Crystal record: Ca2Mn2SbAsH2 (P21/m)

This crystal was modelled from CaMnAsH (P4/nmm; itself a constructed crystal) by making a 2 + 2 superlattice of As and Sb (100) planes (on the ordered crystal's own axes).

How was it computed?
VASP relaxed the cell in PBEsol, with PBE PAW potentials (H, Ca_sv, Mn_pv, As, Sb), a 520 eV cutoff, Gaussian smearing of 0.1 eV. That geometry also served for r2SCAN (VASP). A copy was also relaxed with the machine-learned potential SevenNet-l3i5.

Computing times, on virtual CPUs of a shared Intel Xeon server
Method | k-points | One run
PBEsol (VASP) | 9×4×4 | not given
r2SCAN (VASP) | 9×4×4 | not given
SCAN+rVV10 (VASP) | 9×4×4 | not given
SevenNet-l3i5 | n/a | 1.1 s on 1 CPU
PBEsol+DMFT (w2dynamics) | 10×4×4 | 13 min on 16 CPUs
One run is the wall time to compute the 16-atom cell from scratch, at fixed geometry with those k-points, plus any analysis of its bands, orbitals and charges, which differs between methods. DMFT's k-points and times are for primitive cells, which can have fewer atoms, and one run covers its bands and all the iterations of its loop.

The formation energy's elemental references include antiferromagnetic fcc Mn. Bulk Ca2Mn2SbAsH2 (2 + 2 superlattice) was computed with parallel spins. At its relaxed geometry under PBEsol, the lower of two antiparallel starts ends about 40 meV per magnetic atom lower, so the moment, gap and stability given are not the ground state's.

What does the calculation predict?
Formation energy (eV/atom): PBEsol gives −0.532, SevenNet-l3i5 gives −0.353
Spin moment per atom (μB): PBEsol gives 0.44, r2SCAN gives 0.80
Volume per atom (Å³): PBEsol gives 15.58, SevenNet-l3i5 gives 18.15
Bulk modulus (GPa): SevenNet-l3i5 gives 27

It has no band gap in PBEsol, and the states at the Fermi level are mainly Mn d. OFR2 in the program VASP has no result, as it failed a test of convergence. Dynamical mean-field theory (PBEsol+DMFT in w2dynamics; U = 6 eV and J = 0.76 eV on Mn d; a static U of 2 eV on As p and 2 eV on Sb p) describes the paramagnet at 600 K. Such results depend on U and J, and some true Mott insulators stay metals. The paramagnet is a bad metal, in which d electrons of Mn scatter too strongly to form quasiparticles, so it has no mass enhancement. It has unscreened d moments of up to 2.7 μB.

What is known of its stability?
At 0 K, SevenNet-l3i5 finds no imaginary vibration in a supercell of 32 atoms.

Where are the atoms?
The crystal is monoclinic, P21/m (No. 11), with a = 7.801 Å, b = 3.876 Å, c = 8.243 Å, β = 90.0°. Its sites are H 2e (0.122, 1/4, 0.495), 2e (0.628, 1/4, 0.506); Ca 2e (0.364, 1/4, 0.637), 2e (0.113, 3/4, 0.354); Mn 2e (0.119, 1/4, 0.996), 2e (0.632, 1/4, 0.006); Sb 2e (0.375, 1/4, 0.194); As 2e (0.877, 1/4, 0.176).